Relaxed structures: amorphous SiO2/HfO2 with an oxide layer of 75% Bi and 25% B

Each slab has the added oxide between SiO2 below and HfO2 above. Learned potentials melted, quenched and relaxed it. DFT then relaxed only its middle, for up to 12 steps.

A slab (B2Bi6Hf24O108Si24), relaxed in r2SCAN:
164
Lattice="10.5 0 0 0 10.5 0 0 0 30" pbc="T T F"
O 4.485 0.013 5.039
O 4.401 7.62 5.102
O 4.502 2.638 5.586
Si 3.951 9.093 5.638
O 2.312 8.982 5.679
O 3.802 5.15 5.781
Si 5.057 1.201 6.036
O 6.688 1.162 6.201
O 2.048 3.235 6.414
Si 3.596 3.694 6.43
Si 4.222 6.594 6.383
O 0.42 6.954 6.816
Si 1.615 8.083 6.889
O 10.227 4.294 7.039
O 8.996 0.065 7.088
O 5.656 6.439 7.125
O 4.698 9.013 7.102
O 8.428 6.353 7.315
O 2.917 7.122 7.297
Si 7.608 0.792 7.517
Si 0.862 3.185 7.514
O 4.47 0.941 7.553
Si 9.959 5.845 7.555
O 0.477 1.61 7.697
O 0.916 9.347 7.689
Si 10.395 0.1 7.95
O 4.059 3.789 7.977
Si 6.963 6.134 8.017
Si 5.059 10.08 8.25
O 6.933 4.547 8.308
O 8.03 2.126 8.389
O 6.671 10.283 8.416
O 1.39 3.783 8.941
Si 7.178 3.245 9.194
O 10.24 5.818 9.152
O 6.759 7.065 9.297
O 5.784 2.511 9.517
Si 4.279 3.153 9.491
O 10.033 10.458 9.54
O 4.402 9.519 9.563
Si 0.948 5.03 9.91
O 3.366 1.998 10.223
O 2.08 6.152 10.251
O 8.72 8.386 10.391
O 7.875 3.776 10.573
O 4.372 4.389 10.57
O 0.94 8.498 10.605
Si 7.34 7.63 10.674
Si 10.04 9.303 10.693
Si 4.673 9.203 11.124
Si 2.024 7.464 11.236
O 0.416 4.444 11.298
O 6.169 8.549 11.354
O 3.49 8.146 11.464
O 7.66 6.349 11.62
O 4.629 0.165 11.792
Si 3.547 1.414 11.794
Si 7.623 4.75 11.862
Si 4.622 4.175 12.179
O 9.797 9.889 12.178
O 10.003 2.159 12.28
Bi 8.392 0.906 12.446
O 6.201 4.419 12.538
O 2.256 0.955 12.586
O 4.324 2.638 12.56
Si 10.267 3.692 12.578
O 1.502 7.029 12.695
O 8.817 4.423 12.904
O 3.726 5.184 13.038
O 0.771 4.02 13.803
Hf 1.981 5.57 13.938
O 4.776 9.152 14.173
Bi 1.966 10.076 14.398
O 8.644 0.939 14.493
Bi 5.636 7.203 14.632
O 6.301 0.793 14.766
Bi 9.207 7.172 14.801
B 7.577 0.886 15.341
O 0.763 6.602 15.253
Si 5.051 10.337 15.258
O 10.047 9.019 15.444
O 3.593 0.564 15.458
O 5.651 5.149 15.682
O 7.355 7.954 15.727
O 2.851 5.701 15.782
O 0.762 0.464 16.012
Bi 7.076 3.636 16.037
O 8.647 5.411 16.031
O 2.386 8.432 16.157
B 10.399 9.921 16.401
Bi 1.741 3.026 16.579
Si 1.846 6.922 16.571
O 4.942 7.387 16.618
O 7.752 1.164 16.655
O 5.488 9.72 16.678
Hf 4.58 5.425 17.386
O 5.429 3.329 17.51
O 0.467 4.195 17.712
O 0.56 6.754 17.695
Hf 6.73 8.132 17.729
Hf 3.677 9.067 17.726
O 10.045 9.835 17.728
O 3.067 4.062 17.946
O 8.101 3.49 18
Hf 9.217 5.17 17.992
O 2.935 6.753 17.961
O 2.23 1.73 18.139
O 8.479 7.217 18.243
O 4.444 0.386 18.61
O 6.001 6.169 18.613
Hf 7.999 1.401 18.68
O 2.029 9.351 18.744
Hf 4.188 2.309 18.752
O 7.333 9.911 18.756
Hf 0.923 0.423 19.047
O 5.031 8.435 19.09
Hf 1.703 5.463 19.225
Hf 10.129 7.937 19.257
O 9.723 1.754 19.655
O 9.907 5.489 19.837
O 6.472 1.694 19.959
O 3.642 5.374 20.146
O 10.221 9.681 20.217
Hf 5.764 10.111 20.239
O 1.153 7.095 20.312
O 1.404 3.82 20.449
Hf 5.156 6.811 20.521
O 4.186 2.754 20.681
O 1.58 0.979 20.827
O 6.527 8.392 21.081
O 9.21 7.624 21.183
O 4.108 10.483 21.206
Hf 0.291 2.426 21.54
O 3.815 7.632 21.64
Hf 2.986 4.143 21.81
Hf 10.421 5.982 21.936
O 6.292 6.059 22.024
Hf 5.646 2.296 22.063
O 6.472 0.324 22.175
Hf 10.279 9.324 22.176
O 1.928 5.695 22.32
Hf 2.831 0.604 22.555
O 10.021 4.028 22.602
Hf 7.693 7.647 22.637
O 9.98 0.86 22.698
O 2.079 2.532 22.727
O 4.713 4.156 22.829
O 7.501 2.735 22.893
O 1.546 9.659 22.859
O 0.459 7.57 23.107
Hf 2.55 7.728 23.11
O 8.757 6.069 23.343
O 8.636 9.326 23.254
O 4.547 1.346 23.379
Hf 8.269 0.985 23.813
O 3.667 9.46 23.811
Hf 5.587 9.911 23.792
Hf 5.355 5.869 23.852
Hf 8.393 4.112 24.028
O 6.153 7.939 23.963
O 3.6 6.6 24.355
O 6.739 4.87 24.826
O 8.992 2.456 24.932
O 6.827 0.292 24.983

A slab (B2Bi6Hf24O108Si24), relaxed in r2SCAN:
164
Lattice="10.5 0 0 0 10.5 0 0 0 29" pbc="T T F"
O 0.985 2.749 5.005
O 1.237 5.369 5.132
O 4.037 5.784 5.203
O 2.121 0.061 5.379
O 10.129 0.573 5.38
O 2.299 7.861 5.357
O 9.185 4.072 5.588
Si 1.067 1.28 5.715
Si 0.334 4.105 5.703
O 6.572 4.59 5.691
Si 2.515 6.272 5.68
O 8.583 8.67 5.685
O 7.373 2.01 5.767
O 6.233 7.219 5.751
Si 5.492 5.781 6.017
Si 7.741 3.559 6.219
O 6.373 9.893 6.224
Si 1.964 9.177 6.254
Si 9.562 9.841 6.293
Si 7.108 8.425 6.384
Si 7.122 0.737 6.782
O 0.416 9.106 6.804
O 8.574 0.166 7.31
O 1.441 1.63 7.284
O 0.587 4.054 7.303
O 2.531 6.176 7.298
O 5.068 5.57 7.577
O 2.905 9.26 7.58
O 3.155 3.699 7.848
O 7.752 3.458 7.875
O 7.347 8.009 7.943
O 6.284 1.317 8.039
Si 1.657 3.068 8.02
Si 3.575 5.255 8.132
Si 7.066 2.452 8.989
Si 2.538 9.338 9.204
O 0.893 6.699 9.329
O 0.895 9.351 9.442
Si 7.509 8.267 9.479
O 1.317 3.226 9.638
O 3.506 5.588 9.663
O 9.081 8.062 9.702
O 3.117 0.161 9.894
Si 0.126 8.006 9.93
O 7.056 9.736 9.903
O 8.089 1.608 9.966
O 6.223 3.322 10.092
O 2.952 7.999 10.131
Si 2.279 6.495 10.191
O 6.62 7.189 10.258
Si 7.671 0.341 10.906
Si 1.263 3.9 11.163
O 1.832 5.454 11.384
O 0.39 7.781 11.51
O 8.425 5.947 11.639
Bi 2.112 0.746 11.706
Si 6.296 3.755 11.684
O 10.236 4.004 11.705
Si 6.918 6.557 11.704
O 6.449 0.689 11.925
O 5.878 5.313 11.893
O 8.794 10.171 11.862
O 2.124 2.928 12.116
O 7.771 3.566 12.361
Si 8.986 4.673 12.492
O 5.242 2.888 12.562
O 3.902 0.583 12.718
Si 5.309 1.299 12.893
O 6.785 7.676 12.852
Si 0.627 8.112 13.028
O 1.671 9.333 13.189
Bi 7.912 9.249 13.624
O 9.712 8.168 13.838
O 9.28 5.215 13.984
O 1.3 7.011 14.042
Bi 2.791 4.907 14.331
O 5.831 1.008 14.416
O 0.569 0.057 15.222
Bi 2.276 8.814 15.289
O 2.787 0.855 15.385
B 1.442 1.102 15.422
Hf 10.016 6.495 15.394
O 1.003 4.89 15.485
O 8.244 1.084 15.645
O 3.634 3.54 15.658
Si 6.657 0.812 15.811
O 3.37 6.414 15.771
O 0.871 2.241 15.919
O 8.341 7.538 15.98
O 6.504 9.762 16.308
O 0.734 7.933 16.535
Hf 3.785 1.958 16.706
Hf 9.889 0.834 16.798
O 5.856 1.804 16.849
B 2.984 6.358 17.066
Hf 0.792 3.993 17.25
O 9.887 5.579 17.34
Hf 7.557 8.473 17.465
O 2.436 5.29 17.745
O 9.754 2.566 17.818
O 3.075 7.579 17.751
O 1.139 10.46 17.824
O 4.035 0.283 18.148
O 2.433 2.609 18.141
O 6.096 7.15 18.09
O 8.693 10.324 18.066
Hf 1.098 8.417 18.586
O 9.321 8.058 18.652
Hf 4.54 8.507 18.898
O 5.065 4.241 19.131
Bi 5.839 1.182 19.219
O 6.329 9.53 19.221
O 0.341 4.392 19.378
Hf 9.531 6.072 19.408
Hf 2.231 0.642 19.534
O 8.073 4.479 19.566
O 2.781 9.173 19.631
Hf 9.45 2.957 19.747
Bi 3.024 4.125 19.732
Hf 6.201 5.759 19.675
O 0.364 9.763 20.015
Hf 8.988 9.832 20.033
O 0.706 7.016 20.065
O 8.142 1.389 20.178
O 4.554 6.987 20.19
O 3.909 1.801 20.261
O 0.694 1.869 20.266
O 7.794 6.963 20.28
O 2.473 0.368 21.87
O 5.981 0.372 21.868
O 9.483 0.371 21.864
O 2.47 5.62 21.872
O 5.98 5.625 21.868
O 9.477 5.625 21.875
O 2.475 2.893 22.07
O 5.978 2.896 22.06
O 9.476 2.899 22.062
O 2.485 8.146 22.067
O 5.985 8.148 22.059
O 9.488 8.146 22.067
Hf 7.729 1.781 22.349
Hf 0.724 1.778 22.353
Hf 4.228 1.781 22.356
Hf 0.734 7.029 22.36
Hf 4.234 7.032 22.354
Hf 7.734 7.032 22.355
Hf 5.979 4.366 23.45
Hf 2.476 4.364 23.456
Hf 9.476 4.365 23.455
Hf 2.486 9.614 23.456
Hf 5.987 9.614 23.451
Hf 9.487 9.617 23.451
O 0.729 0.403 23.825
O 4.231 0.405 23.824
O 7.738 0.405 23.819
O 0.728 5.653 23.832
O 4.227 5.656 23.822
O 7.725 5.657 23.827
O 0.722 3.212 23.882
O 4.23 3.216 23.881
O 7.726 3.215 23.878
O 0.739 8.461 23.888
O 4.24 8.464 23.882
O 7.734 8.465 23.88

A slab (B2Bi6Hf24O108Si24), relaxed in r2SCAN:
164
Lattice="10.5 0 0 0 10.5 0 0 0 29" pbc="T T F"
O 5.09 1.649 5.136
O 3.092 10.142 5.119
O 2.459 2.173 5.152
O 7.808 2.2 5.401
O 2.63 7.328 5.425
Si 3.602 1.123 5.621
O 10.441 2.784 5.716
O 6.095 4.151 5.662
O 2.141 4.635 5.809
O 9.418 0.23 5.879
Si 6.279 2.517 5.853
O 0.182 6.115 5.871
Si 1.507 3.139 6.048
Si 3.26 8.761 5.969
Si 9.194 1.832 6.177
Si 1.749 6.162 6.201
O 4.846 8.746 6.192
O 8.343 5.433 6.308
O 9.32 8.074 6.436
O 6.265 6.781 6.608
Si 6.777 5.261 6.653
O 7.219 9.412 6.731
Si 9.443 6.507 6.807
Si 8.832 9.543 6.832
Si 6.088 8.315 7.098
O 3.617 1.126 7.252
O 2.619 8.9 7.446
O 6.202 2.205 7.452
O 1.699 2.822 7.643
O 8.988 1.961 7.802
O 1.749 6.509 7.809
O 6.53 4.688 8.153
Si 3.077 2.262 8.279
O 9.324 9.931 8.331
O 4.138 3.494 8.379
O 9.465 6.393 8.439
Si 5.746 3.326 8.53
Si 2.61 7.685 8.521
O 5.972 8.357 8.731
O 3.969 6.852 8.835
Si 9.493 0.903 8.972
O 0.497 0.832 9.595
O 2.93 1.66 9.74
O 1.786 8.298 9.738
Si 5.118 7.504 9.787
O 5.992 2.861 10.053
Si 9.294 6.536 10.061
O 8.484 1.193 10.188
O 5.839 6.235 10.432
Si 1.755 1.01 10.614
O 8.602 7.923 10.634
O 8.33 5.418 10.729
O 0.264 6.51 10.812
O 4.506 8.568 10.832
Si 1.135 7.847 11.139
O 2.486 10.293 11.385
Si 6.918 5.713 11.531
O 1.272 2.09 11.713
Si 5.887 2.881 11.674
O 0.139 8.995 11.724
Si 8.305 1.087 11.781
Si 3.429 9.076 11.928
Si 9.065 8.673 12.016
O 6.899 1.723 12.224
O 6.45 4.311 12.171
O 2.386 7.803 12.177
O 8.241 10.038 12.233
B 0.162 2.608 12.347
O 4.485 2.589 12.39
O 9.527 1.853 12.518
O 6.894 6.844 12.676
O 0.329 3.825 12.905
O 4.212 9.472 13.257
O 9.089 7.898 13.455
Bi 2.949 3.674 13.624
O 2.776 1.61 14.088
Bi 4.642 0.659 14.388
O 0.964 6.094 14.625
Bi 7.122 7.329 14.723
Bi 10.101 4.474 14.817
Bi 0.181 7.922 15.032
O 6.606 5.316 15.123
O 4.365 3.66 15.28
O 1.322 3.301 15.378
Bi 1.36 1.202 15.715
Si 5.208 4.959 15.836
O 9.014 6.809 15.818
O 4.325 6.318 15.934
O 3.445 10.351 15.913
O 8.775 0.078 15.974
O 8.831 2.557 15.984
B 8.406 1.321 16.346
O 5.369 4.492 17.427
O 10.38 4.848 17.548
O 7.694 1.351 17.608
O 2.389 1.596 17.596
O 10.344 8.401 17.551
O 5.056 8.481 17.644
O 4.965 1.395 17.7
O 2.519 8.362 17.668
O 10.256 1.35 17.798
O 2.761 4.89 17.81
O 7.91 4.9 17.799
Hf 3.795 6.786 17.831
O 7.809 8.342 17.792
Hf 3.871 10.106 17.917
Hf 9.151 3.213 18.036
Hf 9.081 6.615 17.969
Hf 9.098 10.011 18.028
Hf 3.868 3.122 18.056
Hf 6.387 1.366 19.233
Hf 1.26 4.912 19.178
Hf 6.499 4.853 19.229
O 5.309 6.534 19.206
Hf 1.201 8.365 19.208
Hf 6.407 8.365 19.219
Hf 1.149 1.382 19.277
O 0.061 6.625 19.376
O 0.1 3.195 19.481
O 5.286 3.154 19.523
O 0.062 10.066 19.496
O 5.322 10.137 19.478
O 7.847 3.073 19.643
O 2.591 10.202 19.576
O 2.612 3.079 19.674
O 7.818 6.618 19.692
O 2.578 6.679 19.658
O 7.835 10.177 19.656
O 1.447 1.389 21.333
O 6.696 1.384 21.345
O 1.442 4.884 21.334
O 6.692 4.879 21.347
O 1.444 8.386 21.335
O 6.693 8.375 21.346
O 3.976 1.383 21.529
O 9.224 1.382 21.539
O 3.972 4.888 21.531
O 9.219 4.879 21.547
O 3.973 8.386 21.531
O 9.222 8.381 21.542
Hf 2.858 3.135 21.812
Hf 8.107 3.129 21.834
Hf 2.857 6.636 21.815
Hf 8.107 6.63 21.833
Hf 2.858 10.136 21.815
Hf 8.111 10.131 21.829
Hf 0.199 1.383 22.924
Hf 5.442 1.382 22.926
Hf 0.199 4.88 22.925
Hf 5.44 4.883 22.927
Hf 0.197 8.382 22.925
Hf 5.441 8.382 22.927
O 1.494 3.135 23.291
O 4.295 3.135 23.342
O 6.737 3.129 23.306
O 1.493 6.633 23.292
O 4.295 6.636 23.346
O 6.738 6.628 23.306
O 1.493 10.137 23.29
O 4.294 10.134 23.349
O 6.737 10.132 23.296
O 9.552 3.129 23.359
O 9.553 6.633 23.355
O 9.551 10.133 23.355

A slab (B2Bi6Hf24O108Si24), relaxed in r2SCAN:
164
Lattice="10.5 0 0 0 10.5 0 0 0 30" pbc="T T F"
O 4.387 8.602 5.486
O 2.157 7.042 5.626
O 7.006 9.18 5.651
O 1.742 9.541 5.704
O 4.971 0.527 5.896
O 9.665 8.575 5.913
Si 2.89 8.423 6.061
Si 5.517 9.542 6.202
O 5.868 2.868 6.34
O 10.315 5.756 6.305
O 10.125 0.453 6.433
O 2.182 4.626 6.365
O 7.888 6.806 6.409
O 8.047 4.34 6.51
Si 8.16 8.385 6.484
Si 0.329 9.527 6.523
O 3.144 2.26 6.649
Si 1.388 6 6.603
Si 4.702 1.822 6.807
O 0.4 2.81 6.824
Si 8.85 5.644 6.974
Si 1.938 3.24 7.128
Si 7.188 3.207 7.232
Si 9.874 1.693 7.405
O 8.286 2.009 7.388
O 3.113 8.473 7.678
O 5.635 9.435 7.816
O 1.496 6.551 8.134
O 8.072 8.752 8.079
O 0.643 9.047 8.061
O 4.987 1.571 8.4
O 8.966 5.626 8.598
Si 1.843 8.073 8.602
O 1.97 3.516 8.713
O 6.578 3.609 8.702
O 10.328 1.296 8.89
Si 6.776 9.222 8.943
Si 5.479 2.678 9.507
O 4.243 3.69 9.824
O 6.182 8.048 9.906
O 7.201 10.469 9.877
Si 2.704 3.336 10.079
Si 9.272 5.636 10.162
O 2.122 8.149 10.163
Si 0.574 1.388 10.375
O 2.168 1.842 10.373
O 0.383 5.497 10.353
O 8.847 7.007 10.844
O 5.673 2.022 10.971
O 8.613 4.41 11.019
O 0.824 0.067 11.287
O 10.219 2.41 11.299
O 2.379 4.248 11.373
Si 5.688 8.04 11.454
Si 7.235 10.285 11.501
O 4.223 7.396 11.59
Si 2.673 7.81 11.633
Si 1.161 5.244 11.735
O 8.348 9.2 11.93
O 5.784 9.614 11.938
Si 9.46 3.57 12.135
O 7.723 1.095 12.233
O 1.813 6.604 12.309
Si 8.299 7.609 12.251
O 6.712 7.169 12.352
O 2.503 9.062 12.611
Si 1.757 0.04 12.665
Bi 4.528 2.545 12.729
O 0.136 4.543 12.767
O 2.964 1.085 12.944
O 8.548 3.139 13.391
O 9.119 7.286 13.558
Si 7.678 1.775 13.693
O 0.732 10.401 13.906
O 6.112 2.095 14.02
Bi 0.355 8.369 14.445
O 8.402 0.902 14.816
Bi 3.964 9.582 15.763
O 4.249 4.122 16.034
O 2.103 8.631 16.038
O 6.707 9.477 16.212
O 9.875 8.925 16.256
O 2.374 2.756 16.581
Bi 6.33 4.228 16.624
Bi 8.461 0.031 16.689
O 4.947 8.022 16.714
B 3.173 3.867 16.797
O 6.276 2.149 16.978
B 6.221 8.442 17
Bi 0.203 4.506 17.192
O 3.792 0.353 17.521
O 8.545 4.08 17.74
O 2.718 4.718 17.84
Hf 1.016 8.404 17.754
O 0.28 6.54 18.031
O 6.918 7.909 18.038
Hf 1.96 1.48 18.105
O 0.182 2.41 18.05
O 0.694 10.34 18.293
Hf 5.343 1.369 18.469
O 5.669 4.62 18.568
O 2.761 8.387 18.699
O 3.641 2.498 19.023
O 6.701 10.373 19.037
Hf 9.158 3.029 19.358
O 0.057 4.53 19.403
O 7.08 2.575 19.613
O 10.319 8.312 19.609
Hf 3.47 4.812 19.763
Hf 6.901 8.208 19.989
Hf 10.497 6.346 20.138
O 1.742 1.069 20.184
O 9.237 1.191 20.245
O 4.72 6.407 20.16
O 7.876 6.5 20.225
Hf 6.695 4.759 20.304
Hf 0.154 10.167 20.343
O 1.996 6.32 20.375
Hf 3.363 7.927 20.461
O 5.171 1.153 20.633
Hf 7.238 0.812 20.709
O 2.251 3.671 20.944
Hf 3.349 1.9 20.983
O 4.991 3.892 21.046
O 8.533 4.048 21.017
O 5.201 8.867 20.961
O 8.335 9.395 20.951
O 1.76 9.133 21.123
O 3.42 0.105 22.646
O 6.915 0.108 22.649
O 10.421 0.11 22.645
O 10.413 5.359 22.65
O 3.413 5.359 22.651
O 6.915 5.356 22.65
O 3.416 2.831 22.837
O 6.912 2.831 22.841
O 10.414 2.833 22.843
O 3.414 8.08 22.847
O 6.918 8.078 22.838
O 10.41 8.082 22.844
Hf 1.665 3.949 23.13
Hf 8.662 3.948 23.132
Hf 5.163 3.95 23.132
Hf 1.663 9.196 23.129
Hf 5.167 9.196 23.131
Hf 8.664 9.198 23.129
Hf 3.417 1.361 24.228
Hf 6.913 1.363 24.232
Hf 10.416 1.361 24.23
Hf 3.411 6.61 24.237
Hf 6.914 6.612 24.234
Hf 10.409 6.611 24.235
O 1.669 0.065 24.601
O 5.168 0.068 24.603
O 8.668 0.071 24.597
O 1.662 5.315 24.605
O 5.161 5.318 24.607
O 8.662 5.318 24.605
O 1.668 2.507 24.653
O 5.162 2.511 24.66
O 8.662 2.511 24.659
O 1.658 7.757 24.659
O 5.167 7.759 24.657
O 8.66 7.763 24.665

A slab (B2Bi6Hf24O108Si24), relaxed in r2SCAN:
164
Lattice="10.5 0 0 0 10.5 0 0 0 29" pbc="T T F"
O 1.002 2.716 5.039
O 2.104 0.169 5.102
O 2.278 7.878 5.061
O 9.487 4.816 5.156
O 1.642 5.239 5.168
O 3.65 2.209 5.304
O 10.461 9.365 5.364
Si 0.465 4.179 5.581
Si 1.547 9.244 5.643
Si 2.14 1.703 5.654
O 4.192 6.049 5.746
O 9.032 7.354 5.747
O 7.857 9.764 5.71
O 6.905 5.936 5.804
Si 2.596 6.413 5.766
O 5.622 3.816 5.903
Si 8.516 5.862 6.017
O 6.033 1.217 6.076
Si 9.152 8.893 6.175
Si 4.952 2.414 6.252
Si 5.515 5.344 6.419
Si 6.982 0.121 6.778
O 0.287 3.91 7.171
O 1.738 9.137 7.246
O 2.01 1.713 7.29
O 2.138 6.531 7.321
O 8.753 5.523 7.581
O 6.092 9.52 7.608
O 8.085 0.843 7.761
O 4.447 2.524 7.802
O 9.304 9.105 7.811
O 5.449 5.414 8.055
Si 2.284 7.912 8.143
O 3.814 0.083 8.17
Si 3.244 1.565 8.332
Si 9.769 4.477 8.271
O 3.886 8.082 8.392
Si 4.805 9.402 8.579
Si 9.128 10.488 8.723
O 8.95 3.281 8.966
O 10.469 0.833 9.31
O 0.254 5.136 9.335
O 2.454 1.993 9.639
Si 5.947 5.334 9.601
O 1.411 7.779 9.55
O 6.64 3.89 9.92
O 6.987 6.516 9.94
O 9.291 7.171 10.071
O 8.368 10.11 10.094
O 5.236 9.362 10.153
Si 0.989 1.668 10.295
Si 8.095 3.412 10.345
O 4.643 5.208 10.575
B 8.021 7.123 10.682
Si 0.284 7.382 10.688
Si 10.489 4.636 10.84
O 0.498 3.105 10.919
O 8.12 2.031 11.116
O 8.911 4.524 11.242
O 4.196 0.782 11.445
Si 8.12 0.461 11.465
O 1.559 0.962 11.642
O 0.66 5.926 11.581
Si 5.221 10.05 11.622
O 3.238 3.208 11.827
O 7.817 7.637 11.894
O 0.249 8.43 11.908
O 6.655 0.123 12.007
Si 4.297 4.461 11.975
Si 2.999 1.603 12.136
O 9.161 0.148 12.636
O 3.438 5.59 12.841
O 4.825 9.184 12.95
O 5.471 4.092 13.026
Bi 9.155 8.682 13.392
O 2.987 1.431 13.72
Bi 2.136 8.28 13.787
Bi 1.64 4.614 13.859
Si 4.975 9.4 14.603
Bi 4.775 5.468 14.681
O 0.434 8.791 14.741
O 5.378 0.439 15.014
O 2.333 6.372 14.998
O 3.258 3.88 15.072
O 6.06 8.361 15.218
O 3.51 9.069 15.198
Hf 3.943 1.875 15.392
O 0.531 4.665 15.723
O 8.111 6.387 16.217
Bi 7.427 1.528 16.32
O 8.097 9.974 16.499
O 2.658 1.165 16.63
O 5.332 2.792 16.557
Hf 9.432 5.052 16.832
Hf 7.324 8.135 16.776
O 4.196 5.559 16.908
Hf 2.082 5.609 17.003
O 9.088 3.011 17.087
O 0.315 6.596 17.47
Bi 10.41 9.993 17.835
B 2.478 1.45 17.96
O 1.419 4.092 18.212
O 6.663 1.413 18.316
O 5.988 7.751 18.272
O 1.184 1.281 18.426
O 6.427 4.668 18.541
O 8.529 8.267 18.543
O 3.509 1.857 18.727
Hf 5.205 2.902 18.65
Hf 4.802 6.077 18.742
O 9.377 4.91 18.839
O 2.779 6.36 18.824
Hf 10.272 2.761 18.949
O 9.281 0.828 19.066
Hf 10.217 7.084 19.357
O 0.461 8.906 19.511
O 4.09 4.344 19.655
Hf 7.573 1.2 20.133
Hf 2.148 4.654 20.121
Hf 7.707 4.706 20.14
Hf 7.15 8.021 20.062
O 8.711 2.944 20.269
O 6.201 2.768 20.495
O 5.985 6.384 20.537
O 8.553 6.574 20.468
O 6.624 9.903 20.503
O 0.916 3.112 20.563
O 0.888 6.156 20.624
O 2.16 1.128 22.244
O 7.407 1.124 22.232
O 7.41 4.631 22.234
O 2.16 8.121 22.244
O 7.408 8.123 22.238
O 2.163 4.626 22.25
O 4.88 1.117 22.432
O 10.135 1.127 22.433
O 4.885 4.62 22.441
O 10.136 4.623 22.438
O 4.884 8.117 22.438
O 10.135 8.125 22.432
Hf 0.753 2.875 22.732
Hf 5.996 2.869 22.716
Hf 0.754 6.374 22.729
Hf 6.002 6.37 22.726
Hf 0.751 9.874 22.723
Hf 5.997 9.869 22.721
Hf 3.416 1.116 23.829
Hf 8.663 1.123 23.817
Hf 3.419 4.617 23.834
Hf 8.663 4.623 23.821
Hf 3.416 8.115 23.829
Hf 8.666 8.124 23.82
O 2.124 2.868 24.207
O 7.371 2.876 24.183
O 2.124 6.376 24.206
O 7.373 6.375 24.2
O 9.813 6.376 24.247
O 2.124 9.873 24.195
O 7.372 9.88 24.19
O 9.813 9.874 24.246
O 4.567 2.863 24.251
O 9.811 2.872 24.253
O 4.567 6.365 24.256
O 4.567 9.866 24.254

A slab (B2Bi6Hf24O108Si24), relaxed in r2SCAN:
164
Lattice="10.5 0 0 0 10.5 0 0 0 30" pbc="T T F"
O 3.56 4.599 5.496
O 1.228 3.155 5.699
O 6.222 5.467 5.75
O 5.62 2.829 5.822
O 1.014 5.761 5.848
O 0.452 0.403 6.093
Si 5.069 4.354 6.142
Si 2.032 4.522 6.147
O 6.392 0.08 6.207
O 8.871 6.285 6.163
O 6.923 8.059 6.271
O 0.21 8.219 6.353
Si 7.275 6.494 6.505
Si 10.4 6.647 6.65
Si 0.953 1.858 6.66
Si 6.131 1.59 6.774
Si 10.399 9.663 7.026
Si 7.186 9.444 7.086
O 8.786 9.761 7.196
O 2.431 1.623 7.269
O 7.603 1.926 7.333
O 10.278 2.245 7.714
O 4.848 4.446 7.749
O 2.263 4.556 7.759
O 5.017 1.381 7.927
O 8.531 4.134 8.089
O 7.056 6.276 8.096
Si 8.781 2.547 8.221
O 0.083 6.417 8.26
Si 3.51 1.493 8.461
O 0.661 9.747 8.471
O 6.623 9.384 8.621
Si 3.548 4.322 8.718
Si 7.683 5.137 9.027
O 3.064 0.186 9.27
O 3.448 2.837 9.366
Si 1.543 10.278 9.749
O 8.87 2.172 9.792
Si 10.296 6.137 9.795
O 6.576 4.362 9.907
O 3.619 5.337 9.95
O 8.751 5.746 10.051
Si 6.432 9.236 10.231
O 0.721 1.061 10.312
O 0.729 4.905 10.255
O 4.96 8.706 10.719
O 10.491 7.358 10.828
O 7.427 8.054 10.786
O 6.71 0.187 10.943
Si 9.957 1.796 10.967
O 1.78 9.272 10.971
Si 6.477 4.198 11.514
Si 3.678 5.114 11.559
Si 0.806 4.424 11.811
O 7.112 2.77 11.93
O 0.003 3.032 11.864
O 9.018 0.918 11.97
O 4.928 4.166 11.969
Si 7.392 1.145 12.073
O 7.112 5.576 12.147
O 3.868 6.604 12.115
O 2.383 4.354 12.162
Si 7.352 7.207 12.188
Si 4.573 8.058 12.177
Si 10.333 7.143 12.44
Si 1.904 9.325 12.614
O 0.105 5.561 12.737
O 8.79 7.451 12.921
O 6.026 7.829 12.945
O 3.494 8.982 12.94
O 0.908 8.103 13.15
O 1.48 0.188 13.27
O 6.872 0.748 13.548
B 7.157 1.656 14.623
Bi 10.248 0.612 14.762
Bi 3.916 1.818 14.88
O 8.415 1.97 14.954
O 1 2.148 15.171
O 6.082 2.317 15.185
Bi 6.92 4.637 15.166
O 5.155 5.321 15.908
O 7.489 6.738 15.994
O 3.298 0.499 16.367
O 3.304 3.086 16.413
Bi 8.922 8.263 16.365
Bi 5.545 7.362 16.699
O 0.287 0.166 16.913
Hf 1.764 1.713 16.989
O 7.667 4.131 17.014
O 10.118 4.314 16.961
O 7.221 9.251 16.984
B 8.968 3.806 17.355
Bi 3.697 4.423 18.212
O 1.633 3.192 18.448
O 9.445 8.307 18.37
O 5.802 6.19 18.514
O 8.907 3.176 18.617
O 5.591 3.448 18.689
O 1.739 5.935 18.734
O 2.004 8.725 18.742
O 5.201 8.674 18.675
O 1.972 0.726 18.848
O 5.361 0.691 18.839
O 8.847 0.412 18.905
O 8.915 5.771 18.939
Hf 0.219 4.68 19.022
Hf 0.235 9.884 18.997
Hf 7.007 9.975 18.952
Hf 7.17 4.634 19.151
Hf 3.638 9.91 19.218
O 3.588 3.205 20.175
O 7.276 8.438 20.201
Hf 8.903 1.932 20.312
Hf 1.881 2.145 20.347
Hf 5.401 2.131 20.282
Hf 1.956 7.266 20.256
Hf 5.361 7.278 20.298
Hf 9.01 7.283 20.276
O 0.135 3.24 20.519
O 0.159 8.485 20.515
O 7.236 3.205 20.58
O 0.179 0.686 20.699
O 7.118 0.698 20.739
O 3.747 6.032 20.652
O 3.678 8.541 20.661
O 3.649 0.743 20.788
O 7.062 5.941 20.768
O 0.198 5.957 20.77
O 1.911 1.857 22.416
O 5.414 1.86 22.413
O 8.905 1.863 22.417
O 1.927 7.106 22.409
O 5.421 7.109 22.409
O 8.913 7.111 22.415
O 1.92 4.579 22.608
O 5.42 4.581 22.611
O 8.919 4.585 22.618
O 1.916 9.831 22.605
O 5.42 9.834 22.603
O 8.918 9.833 22.607
Hf 0.167 0.447 22.898
Hf 3.668 0.448 22.893
Hf 7.168 0.452 22.896
Hf 0.172 5.694 22.898
Hf 3.671 5.697 22.895
Hf 7.168 5.7 22.901
Hf 1.917 3.111 24.001
Hf 5.416 3.111 24.001
Hf 8.915 3.112 24.005
Hf 1.922 8.359 23.993
Hf 5.421 8.362 23.993
Hf 8.919 8.363 23.998
O 0.161 1.815 24.371
O 3.667 1.817 24.368
O 7.161 1.818 24.373
O 0.171 4.257 24.43
O 3.666 4.26 24.426
O 7.166 4.262 24.43
O 0.177 7.065 24.365
O 3.675 7.068 24.366
O 7.165 7.07 24.373
O 0.169 9.506 24.424
O 3.669 9.51 24.418
O 7.171 9.512 24.421
